Relaxed point defects in Cd7ZnTe8 (F-43m)

Each is one defect in a periodic cell, named by the atoms that it adds and removes. Nearby atoms may have rearranged, and its site needn't be the most stable one. Unless it was free, the lattice is the bulk crystal's, which may come from another functional.

Si in place of one Te atom (Cd28SiTe31Zn4, charge +1, atomic moments summing to 0.5 μB), relaxed in r2SCAN+rVV10:
64
Lattice="0 12.9239 0 -12.9239 0 0 0 0 12.9239" pbc="T T T"
Cd -3.229 9.716 0.02
Cd -9.853 3.403 0.056
Te -4.727 4.941 1.532
Te -11.58 5.033 1.529
Te -1.597 1.607 1.604
Te -8.082 8.074 1.6
Te -1.542 8.092 1.554
Te -11.272 11.33 1.615
Te -4.912 11.372 1.607
Te -8.446 2.187 2.231
Cd -9.514 6.227 3.133
Cd -12.919 3.233 3.246
Cd -3.139 6.513 3.235
Cd -6.542 9.713 3.232
Cd -3.147 12.91 3.238
Cd -12.814 9.648 3.254
Cd -9.887 0.036 3.415
Cd -6.075 3.491 3.418
Si -8.58 4.047 4.09
Te -11.142 7.96 4.763
Te -4.756 1.589 4.915
Te -1.587 4.888 4.879
Te -4.931 8.023 4.869
Te -1.537 11.293 4.897
Te -8.087 11.363 4.856
Te -11.625 1.484 5.047
Cd -9.599 3.132 6.226
Cd -9.716 9.708 6.413
Cd -3.21 9.668 6.434
Cd -3.122 3.238 6.502
Cd -12.797 6.473 6.456
Cd -6.442 12.922 6.497
Zn -0.123 12.827 6.553
Zn -6.094 6.851 6.859
Te -11.17 4.771 7.975
Te -4.917 4.864 8.029
Te -8.067 8.029 8.041
Te -1.576 8.049 8.04
Te -11.38 11.342 8.018
Te -1.539 1.548 8.094
Te -8.091 1.612 8.054
Te -4.819 11.286 8.08
Cd -9.707 0.008 9.647
Cd -3.233 0.021 9.703
Cd -12.812 3.247 9.657
Cd -6.545 3.235 9.698
Cd -9.72 6.412 9.71
Cd -3.196 6.443 9.662
Cd -12.914 9.681 9.686
Cd -6.48 9.703 9.688
Te -11.254 1.613 11.345
Te -1.518 4.907 11.305
Te -4.811 8.095 11.273
Te -1.617 11.307 11.306
Te -4.92 1.598 11.368
Te -8.085 4.85 11.368
Te -11.391 8 11.359
Te -8.052 11.363 11.367
Zn -6.107 12.572 12.577
Cd -3.14 3.23 12.877
Cd -6.443 6.525 12.892
Zn -0.108 6.537 12.872
Cd -9.718 9.658 12.916
Cd -12.907 12.915 12.907

Si in place of one Te atom (Cd28SiTe31Zn4, charge +4), relaxed in r2SCAN+rVV10:
64
Lattice="0 12.9239 0 -12.9239 0 0 0 0 12.9239" pbc="T T T"
Cd -3.278 3.288 0.028
Cd -6.512 6.412 0.047
Zn -0.041 6.441 0.025
Cd -9.632 9.649 0.029
Zn -6.481 12.883 0.023
Cd -9.483 3.442 0.294
Cd -3.597 9.325 0.41
Cd -12.643 0.282 0.476
Te -8.04 1.472 1.58
Te -11.453 4.882 1.584
Te -1.537 7.96 1.619
Te -4.966 11.383 1.619
Te -1.722 1.644 1.688
Te -4.892 4.823 1.681
Te -8.102 8.029 1.683
Te -11.278 11.205 1.687
Cd -6.513 3.19 3.27
Cd -0.027 3.211 3.296
Cd -9.738 6.413 3.273
Cd -3.26 6.434 3.292
Cd -6.491 9.662 3.292
Cd -0.054 9.673 3.286
Cd -9.705 12.896 3.295
Cd -3.258 12.869 3.287
Te -4.896 1.545 4.885
Te -11.355 1.563 4.926
Te -8.016 4.909 4.928
Te -1.589 4.859 4.914
Te -4.974 7.95 4.946
Te -11.383 8.034 4.888
Te -8.061 11.335 4.918
Te -1.604 11.322 4.926
Zn -0.027 12.906 6.241
Cd -3.471 3.423 6.3
Cd -9.499 9.454 6.3
Cd -9.67 3.252 6.443
Cd -3.288 9.638 6.387
Zn -6.5 6.428 6.51
Cd -0.037 6.476 6.578
Cd -6.442 12.888 6.582
Te -1.46 1.554 7.976
Te -11.397 11.466 7.998
Te -8.062 1.654 8.089
Te -11.262 4.867 8.088
Te -4.966 4.911 8.097
Te -8.011 7.967 8.101
Te -1.721 8.091 8.123
Te -4.822 11.211 8.127
Cd -3.515 0.287 9.435
Cd -12.626 9.369 9.427
Cd -0.063 3.465 9.681
Cd -3.249 6.41 9.748
Cd -6.506 9.683 9.746
Si -0.313 12.63 9.685
Cd -9.468 12.859 9.686
Cd -6.421 3.175 9.764
Cd -9.734 6.498 9.77
Te -11.597 1.333 11.04
Te -8.104 4.809 11.297
Te -4.905 8.02 11.319
Te -1.594 4.924 11.447
Te -7.999 11.331 11.444
Te -4.895 1.511 11.472
Te -11.403 8.021 11.478

Si in place of one Te atom (Cd28SiTe31Zn4, charge +3, atomic moments summing to 0.4 μB), relaxed in r2SCAN+rVV10:
64
Lattice="0 12.9239 0 -12.9239 0 0 0 0 12.9239" pbc="T T T"
Cd -3.293 3.258 0.008
Cd -6.532 6.391 0.043
Zn -0.039 6.428 0.025
Cd -9.657 9.64 0.008
Zn -6.489 12.887 0.019
Cd -9.688 3.238 0.114
Cd -12.7 0.227 0.357
Cd -3.604 9.32 0.404
Te -8.034 1.498 1.557
Te -11.426 4.888 1.564
Te -1.544 7.956 1.619
Te -4.969 11.379 1.62
Te -1.713 1.621 1.658
Te -4.884 4.824 1.669
Te -8.101 8.039 1.668
Te -11.303 11.214 1.655
Cd -6.522 3.202 3.253
Cd -0.027 3.231 3.253
Cd -9.722 6.405 3.257
Cd -3.258 6.423 3.302
Cd -6.503 9.664 3.303
Cd -0.055 9.677 3.286
Cd -9.681 12.891 3.251
Cd -3.247 12.866 3.286
Te -11.355 1.558 4.879
Te -4.896 1.557 4.864
Te -1.618 4.818 4.921
Te -8.021 4.903 4.932
Te -11.363 8.035 4.869
Te -4.962 7.963 4.948
Te -8.098 11.306 4.929
Te -1.582 11.342 4.943
Zn -12.919 0.011 6.292
Cd -9.691 3.229 6.436
Cd -3.425 3.325 6.399
Cd -9.619 9.528 6.416
Cd -3.283 9.658 6.416
Zn -6.5 6.434 6.498
Cd -0.042 6.473 6.533
Cd -6.443 12.881 6.544
Te -1.471 1.577 7.986
Te -11.384 11.448 8.012
Te -8.056 1.644 8.076
Te -11.269 4.876 8.074
Te -4.964 4.915 8.084
Te -8.013 7.979 8.081
Te -1.694 8.095 8.124
Te -4.804 11.259 8.144
Cd -12.744 9.509 9.542
Cd -3.314 0.131 9.606
Cd -0.029 3.428 9.695
Cd -3.243 6.416 9.735
Cd -6.496 9.694 9.723
Cd -9.511 12.89 9.7
Cd -6.435 3.194 9.756
Cd -9.709 6.485 9.759
Si -0.221 12.767 9.771
Te -11.39 1.541 11.212
Te -8.134 4.779 11.328
Te -4.918 8.011 11.315
Te -4.899 1.491 11.434
Te -1.596 4.911 11.437
Te -11.42 8.01 11.448
Te -8.008 11.331 11.431

Si in place of one Te atom (Cd56SiTe63Zn8, charge -2), relaxed in r2SCAN+rVV10:
128
Lattice="-12.9239 0 12.9239 0 12.9239 12.9239 -12.9239 12.9239 0" pbc="T T T"
Te -1.624 1.616 1.616
Te -4.845 4.85 1.616
Te -8.077 8.079 1.616
Te -11.308 11.304 1.614
Te -4.847 1.621 4.846
Te -1.622 4.849 4.843
Te -11.302 8.076 4.842
Te -8.077 11.304 4.845
Te -8.004 4.918 4.91
Te -4.913 8.009 4.907
Te -14.475 11.373 4.931
Te -11.388 14.468 4.919
Cd -9.699 16.148 6.448
Cd -12.94 6.47 6.47
Zn -6.456 6.47 6.461
Cd -16.16 9.688 6.509
Cd -9.709 9.712 6.496
Cd -19.369 12.9 6.476
Zn -12.927 12.927 6.504
Cd -16.129 16.137 6.496
Te -4.919 4.914 8.001
Te -8.013 8.008 8.007
Te -11.403 11.349 8.011
Te -14.503 14.448 8.021
Te -8.075 1.622 8.074
Te -11.301 4.847 8.072
Te -14.494 8.095 8.094
Te -1.622 8.079 8.077
Te -4.846 11.304 8.074
Te -17.742 11.359 8.104
Te -8.091 14.531 8.09
Te -11.318 17.765 8.086
Cd -16.157 6.502 9.688
Cd -9.708 6.493 9.716
Cd -19.338 9.691 9.686
Cd -6.498 9.698 9.699
Cd -9.763 12.901 9.695
Cd -19.348 16.138 9.714
Cd -12.937 16.085 9.693
Cd -16.148 19.343 9.698
Cd -13.103 9.876 9.886
Cd -15.958 12.745 9.9
Te -11.305 1.619 11.297
Te -8.077 4.847 11.302
Te -11.401 8.015 11.346
Te -17.745 8.102 11.349
Te -4.846 8.077 11.301
Si -14.526 11.307 11.312
Te -1.616 11.307 11.307
Te -8.075 17.773 11.308
Te -14.472 4.931 11.373
Te -20.917 11.377 11.373
Te -8.033 11.376 11.378
Te -17.834 14.451 11.352
Te -11.322 14.525 11.358
Te -4.918 14.472 11.374
Te -14.472 17.815 11.379
Te -11.377 20.932 11.374
Cd -15.967 9.899 12.743
Cd -13.113 12.736 12.741
Cd -12.92 0.004 12.925
Cd -19.369 6.476 12.901
Zn -12.92 6.498 12.93
Cd -9.76 9.688 12.909
Zn -19.36 12.939 12.929
Zn -6.48 12.917 12.916
Cd -16.159 16.09 12.912
Cd -9.7 16.145 12.924
Cd -22.615 16.162 12.946
Cd -19.393 19.381 12.931
Zn -12.934 19.371 12.915
Cd -16.161 22.612 12.946
Te -14.502 8.027 14.439
Te -17.841 11.364 14.446
Te -11.383 4.914 14.47
Te -8.088 8.089 14.533
Te -11.325 11.362 14.518
Te -4.922 11.38 14.472
Te -20.943 14.478 14.475
Te -14.494 14.528 14.526
Te -8.008 14.476 14.474
Te -17.765 17.767 14.533
Te -11.376 17.844 14.469
Te -14.474 20.933 14.473
Cd -16.123 6.499 16.131
Cd -19.347 9.714 16.136
Cd -12.935 9.691 16.085
Cd -16.157 12.91 16.092
Cd -9.7 12.918 16.144
Cd -12.92 16.144 16.144
Cd -6.472 16.151 16.148
Cd -9.693 19.368 16.148
Cd -22.618 12.946 16.164
Cd -25.825 16.155 16.161
Cd -19.402 16.154 16.154
Cd -22.62 19.367 16.152
Cd -16.166 19.397 16.163
Cd -19.373 22.605 16.161
Cd -12.949 22.619 16.169
Cd -16.152 25.818 16.17
Te -11.316 8.09 17.759
Te -8.075 11.312 17.77
Te -14.468 11.381 17.812
Te -17.764 14.536 17.763
Te -11.372 14.475 17.837
Te -20.936 17.841 17.842
Te -14.539 17.77 17.768
Te -17.835 20.941 17.849
Cd -16.145 9.699 19.345
Cd -19.393 12.931 19.383
Zn -12.932 12.92 19.367
Cd -16.165 16.16 19.398
Cd -9.69 16.151 19.366
Cd -25.84 19.379 19.379
Zn -19.389 19.39 19.391
Cd -22.611 22.607 19.394
Te -11.375 11.382 20.924
Te -14.472 14.475 20.929
Te -17.836 17.85 20.936
Te -20.928 20.945 20.94
Cd -16.158 12.942 22.612
Cd -19.373 16.157 22.605
Cd -12.947 16.169 22.617
Cd -22.611 19.395 22.606
Cd -25.823 22.613 22.609
Cd -22.6 25.82 22.616
Cd -16.151 16.167 25.819
Cd -22.602 22.619 25.819

Si in place of one Te atom (Cd56SiTe63Zn8, charge -1, atomic moments summing to 0.5 μB), relaxed in r2SCAN+rVV10:
128
Lattice="-12.9239 0 12.9239 0 12.9239 12.9239 -12.9239 12.9239 0" pbc="T T T"
Cd -12.922 12.927 0.006
Te -1.62 1.618 1.623
Te -4.847 4.832 1.628
Te -8.095 8.078 1.634
Te -11.307 11.307 1.62
Cd -9.702 12.938 3.252
Cd -12.903 16.141 3.252
Te -1.625 4.847 4.845
Te -8.081 11.293 4.849
Te -4.844 1.609 4.858
Te -8.013 4.914 4.912
Te -4.914 8.014 4.896
Te -11.318 8.083 4.861
Te -14.473 11.375 4.946
Te -11.387 14.46 4.947
Zn -6.463 6.472 6.446
Cd -12.963 6.503 6.51
Cd -9.734 9.713 6.516
Cd -19.363 12.889 6.493
Zn -12.947 12.93 6.526
Cd -16.136 16.128 6.5
Cd -16.144 9.707 6.555
Te -4.923 4.92 7.986
Te -8.017 8.017 8
Te -8.091 1.615 8.067
Te -11.317 4.843 8.065
Te -1.623 8.078 8.075
Te -11.442 11.349 8.081
Te -4.847 11.302 8.069
Te -14.523 14.44 8.061
Te -8.051 14.545 8.055
Te -11.308 17.795 8.055
Te -14.464 8.167 8.189
Te -17.721 11.386 8.154
Cd -12.949 16.146 9.649
Cd -6.46 3.238 9.673
Cd -16.138 6.474 9.664
Cd -9.691 6.462 9.676
Cd -19.369 9.707 9.664
Cd -6.49 9.691 9.698
Cd -9.693 12.903 9.656
Cd -16.156 19.343 9.692
Cd -16.055 12.869 9.992
Cd -12.953 9.807 10.052
Te -11.304 1.617 11.304
Te -8.082 4.849 11.312
Te -17.827 8.021 11.289
Te -4.843 8.078 11.301
Si -14.582 11.341 11.321
Te -1.614 11.308 11.307
Te -11.25 14.602 11.262
Te -8.08 17.766 11.299
Te -14.472 4.927 11.374
Te -11.326 7.964 11.425
Te -20.92 11.376 11.377
Te -8.023 11.376 11.374
Te -17.889 14.523 11.396
Te -4.91 14.472 11.371
Te -14.474 17.824 11.375
Te -11.377 20.938 11.371
Cd -16.053 9.737 12.62
Cd -12.966 12.808 12.56
Zn -19.367 12.923 12.947
Zn -6.474 12.918 12.911
Cd -16.148 16.123 12.945
Cd -19.384 19.385 12.93
Zn -12.939 19.381 12.908
Cd -16.16 22.614 12.948
Zn -12.94 6.474 12.96
Cd -9.705 9.701 12.959
Cd -22.617 16.151 12.951
Cd -9.684 16.164 12.966
Cd -6.487 19.36 12.953
Te -14.525 8.04 14.413
Te -17.791 11.323 14.384
Te -14.467 14.457 14.438
Te -11.385 4.904 14.484
Te -11.359 11.374 14.466
Te -4.917 11.386 14.471
Te -20.942 14.467 14.488
Te -8.012 14.462 14.475
Te -11.4 17.842 14.471
Te -14.473 20.937 14.475
Te -8.058 8.085 14.562
Te -17.76 17.782 14.555
Cd -16.136 6.488 16.131
Cd -19.341 9.711 16.12
Cd -12.954 9.704 16.067
Cd -16.138 12.885 16.065
Cd -9.721 12.9 16.129
Cd -12.948 16.106 16.111
Cd -6.481 16.131 16.165
Cd -19.403 16.154 16.158
Cd -22.622 19.366 16.154
Cd -16.152 19.409 16.183
Cd -9.717 19.354 16.165
Cd -19.348 22.616 16.183
Cd -12.951 22.623 16.171
Cd -16.149 25.814 16.174
Te -11.327 8.111 17.726
Te -17.736 14.522 17.722
Te -8.076 11.32 17.768
Te -14.472 11.378 17.81
Te -11.388 14.465 17.818
Te -14.519 17.774 17.772
Te -20.926 17.855 17.837
Te -17.802 20.966 17.881
Cd -16.146 9.694 19.347
Cd -12.923 6.481 19.357
Cd -9.695 9.687 19.383
Cd -19.366 12.924 19.356
Zn -12.937 12.916 19.365
Cd -16.155 16.149 19.383
Cd -9.707 16.138 19.35
Cd -22.611 16.158 19.367
Zn -19.378 19.404 19.384
Te -11.377 11.382 20.917
Te -14.474 14.474 20.926
Te -17.825 17.848 20.912
Te -20.934 20.948 20.924
Cd -16.154 12.932 22.609
Cd -19.351 16.162 22.607
Cd -12.949 16.157 22.623
Cd -22.61 19.407 22.61
Cd -25.827 22.616 22.604
Cd -22.609 25.813 22.62
Cd -16.149 16.158 25.822
Cd -22.608 22.617 25.821
